Relaxed structures: R-3m KHoS2(0001) on Pnma TlF3(101)

4 cells of KHoS2(0001) on 1 of TlF3(101), with [1-100] along [010]; the film is strained by +0.4% and −5.0% in the plane and +1.8% along its normal. The learned potential PET-MAD placed the film on the substrate, for up to three pairs of terminations. DFT then relaxed up to 6 Å on each side of the interface, with the rest of the substrate held and the rest of the film rigid, and the same atoms of each slab alone.

The interface (60 F, 12 Ho, 12 K, 24 S and 20 Tl atoms), relaxed in r2SCAN+rVV10:
128
Lattice="6.9568 0 0 0 7.6015 0 0 0 56" pbc="T T F"
F 1.747 5.576 7.319
F 1.748 1.905 7.836
F 3.817 0.101 8.054
F 6.635 0.087 8.054
Tl 1.744 3.794 8.698
Tl 1.748 7.295 8.729
F 3.975 2.93 9.032
F 6.459 2.922 9.029
F 0.318 5.336 9.393
F 3.163 5.344 9.398
Tl 5.225 0.916 9.511
Tl 5.221 4.47 9.992
F 0.49 0.593 10.413
F 2.993 0.592 10.412
F 5.216 6.55 10.554
F 1.74 3.13 10.799
F 5.211 2.053 11.348
F 1.734 6.14 11.744
F 3.939 4.548 11.853
F 6.496 4.546 11.855
Tl 1.74 0.607 12.305
Tl 1.74 4.158 12.688
F 3.951 7.504 12.911
F 6.484 7.505 12.916
F 0.459 2.311 13.026
F 3.019 2.311 13.026
Tl 5.218 5.632 13.298
Tl 5.218 1.586 13.611
F 0.459 5.236 14.141
F 3.019 5.236 14.141
F 5.218 3.652 14.261
F 1.739 0.139 14.487
F 5.218 6.755 15.15
F 1.739 3.242 15.376
F 3.938 1.658 15.497
F 6.497 1.658 15.497
Tl 1.739 5.308 16.027
Tl 1.739 1.261 16.34
F 3.938 4.583 16.612
F 6.497 4.583 16.612
F 0.459 7.013 16.718
F 3.019 7.013 16.718
Tl 5.218 2.733 16.99
Tl 5.218 6.288 17.303
F 0.459 2.337 17.833
F 3.019 2.337 17.833
F 5.218 0.753 17.954
F 1.739 4.841 18.18
F 5.218 3.856 18.843
F 1.739 0.343 19.069
F 3.938 6.36 19.189
F 6.497 6.36 19.189
Tl 1.739 2.409 19.719
Tl 1.739 5.964 20.032
F 3.957 1.737 20.425
F 6.51 1.723 20.41
F 2.978 4.103 20.517
F 0.477 4.123 20.559
Tl 5.214 7.497 20.647
Tl 5.252 3.481 21.02
F 0.407 7.099 21.529
F 3.046 7.111 21.475
F 5.149 5.518 21.562
F 1.755 1.892 21.967
F 5.175 0.6 22.822
F 1.755 5.326 22.76
F 4.053 3.458 22.97
F 6.606 3.077 23.073
Tl 1.746 7.516 23.207
Tl 1.837 3.424 23.602
F 6.235 5.631 23.869
F 2.59 1.546 24.406
F 3.224 6.651 24.633
Tl 5.354 3.866 24.843
Tl 5.296 7.373 24.829
F 0.54 0.07 25.088
F 3.22 3.906 25.397
F 0.548 3.677 25.485
F 5.173 1.792 25.625
F 5.199 5.673 26.223
K 1.922 5.702 26.755
K 2.004 1.912 26.866
S 3.218 0.007 29.023
S 3.214 3.816 29.044
S 6.725 1.913 29.056
S 6.739 5.714 29.075
Ho 0.954 0.014 30.527
Ho 4.439 1.912 30.467
Ho 0.953 3.812 30.531
Ho 4.442 5.713 30.464
S 5.605 0.013 32.043
S 5.604 3.812 32.044
S 2.157 1.911 32.062
S 2.158 5.716 32.06
K 3.352 0.013 34.219
K 6.83 1.913 34.219
K 3.352 3.814 34.219
K 6.83 5.714 34.219
S 1.013 0.014 36.407
S 4.492 1.914 36.407
S 1.013 3.814 36.407
S 4.492 5.715 36.407
Ho 5.671 0.013 37.92
Ho 2.193 1.914 37.92
Ho 5.671 3.814 37.92
Ho 2.193 5.715 37.92
S 3.37 0.013 39.434
S 6.849 1.914 39.434
S 3.37 3.814 39.434
S 6.849 5.714 39.434
K 1.033 0.013 41.621
K 4.511 1.913 41.621
K 1.033 3.814 41.621
K 4.511 5.714 41.621
S 5.728 0.014 43.769
S 2.216 1.914 43.772
S 5.728 3.815 43.769
S 2.216 5.715 43.772
Ho 3.439 0.011 45.282
Ho 6.879 1.91 45.335
Ho 3.439 3.811 45.282
Ho 6.879 5.711 45.335
S 4.607 1.914 46.822
S 4.607 5.715 46.822
S 1.137 0.013 46.851
S 1.137 3.814 46.851
K 2.367 1.912 48.724
K 2.367 5.713 48.724

The strained slab of R-3m KHoS2(0001) alone (12 Ho, 12 K and 24 S atoms), relaxed in r2SCAN+rVV10:
48
Lattice="6.9568 0 0 0 7.6015 0 0 0 35.84" pbc="T T F"
K 2.022 1.923 7.163
K 2.02 5.722 7.163
S 3.253 0.022 9.005
S 6.733 1.923 9.025
S 3.253 3.823 9.005
S 6.732 5.723 9.026
Ho 4.468 1.922 10.505
Ho 4.467 5.723 10.505
Ho 0.945 0.021 10.552
Ho 0.944 3.822 10.552
S 5.618 0.022 12.042
S 2.17 1.922 12.039
S 5.618 3.822 12.042
S 2.17 5.723 12.04
K 3.363 0.021 14.22
K 6.842 1.921 14.22
K 3.363 3.821 14.22
K 6.842 5.722 14.22
S 1.025 0.021 16.407
S 4.503 1.922 16.407
S 1.025 3.822 16.407
S 4.503 5.723 16.407
Ho 5.683 0.021 17.921
Ho 2.204 1.921 17.921
Ho 5.683 3.822 17.921
Ho 2.204 5.722 17.921
S 3.382 0.021 19.435
S 6.86 1.921 19.435
S 3.382 3.822 19.435
S 6.86 5.722 19.435
K 1.044 0.021 21.621
K 4.523 1.921 21.621
K 1.044 3.821 21.621
K 4.523 5.722 21.621
S 5.739 0.021 23.77
S 2.227 1.922 23.772
S 5.739 3.822 23.77
S 2.227 5.723 23.772
Ho 3.451 0.018 25.283
Ho 6.891 1.918 25.335
Ho 3.451 3.819 25.283
Ho 6.891 5.719 25.335
S 4.618 1.921 26.823
S 4.618 5.722 26.823
S 1.148 0.021 26.851
S 1.148 3.821 26.851
K 2.379 1.92 28.725
K 2.379 5.721 28.725
